Relaxed crystal structures

BaCaSn4 (P-3m1), relaxed in r2SCAN:
{"group": "P-3m1", "cell": {"a": 4.595, "c": 10.856}, "sites": [["Ca", "1a", 0, 0, 0], ["Ba", "1b", 0, 0, 0.5], ["Sn", "2d", "1/3", "2/3", 0.1773], ["Sn", "2d", "1/3", "2/3", 0.7097]]}

SrCaSn4 (P-3m1), relaxed in r2SCAN:
{"group": "P-3m1", "cell": {"a": 4.534, "c": 10.705}, "sites": [["Ca", "1a", 0, 0, 0], ["Sr", "1b", 0, 0, 0.5], ["Sn", "2d", "1/3", "2/3", 0.1822], ["Sn", "2d", "1/3", "2/3", 0.7002]]}

BaCaSn2Ge2 (P-3m1), relaxed in r2SCAN:
{"group": "P-3m1", "cell": {"a": 4.351, "c": 10.688}, "sites": [["Ca", "1a", 0, 0, 0], ["Ba", "1b", 0, 0, 0.5], ["Ge", "2d", "1/3", "2/3", 0.1688], ["Sn", "2d", "1/3", "2/3", 0.726]]}

BaCaSn4 (R-3m), relaxed in r2SCAN:
{"group": "R-3m", "cell": {"a": 4.589, "c": 33.668}, "sites": [["Ca", "3a", 0, 0, 0], ["Ba", "3b", 0, 0, 0.5], ["Sn", "6c", 0, 0, 0.2725], ["Sn", "6c", 0, 0, 0.0985]]}

BaCaPb2Sn2 (P-3m1), relaxed in r2SCAN:
{"group": "P-3m1", "cell": {"a": 4.714, "c": 10.648}, "sites": [["Ca", "1a", 0, 0, 0], ["Ba", "1b", 0, 0, 0.5], ["Sn", "2d", "1/3", "2/3", 0.1737], ["Pb", "2d", "1/3", "2/3", 0.7059]]}

BaCaPb2Sn2 (R-3m), relaxed in r2SCAN:
{"group": "R-3m", "cell": {"a": 4.683, "c": 33.398}, "sites": [["Ca", "3a", 0, 0, 0], ["Ba", "3b", 0, 0, 0.5], ["Sn", "6c", 0, 0, 0.2736], ["Pb", "6c", 0, 0, 0.1]]}
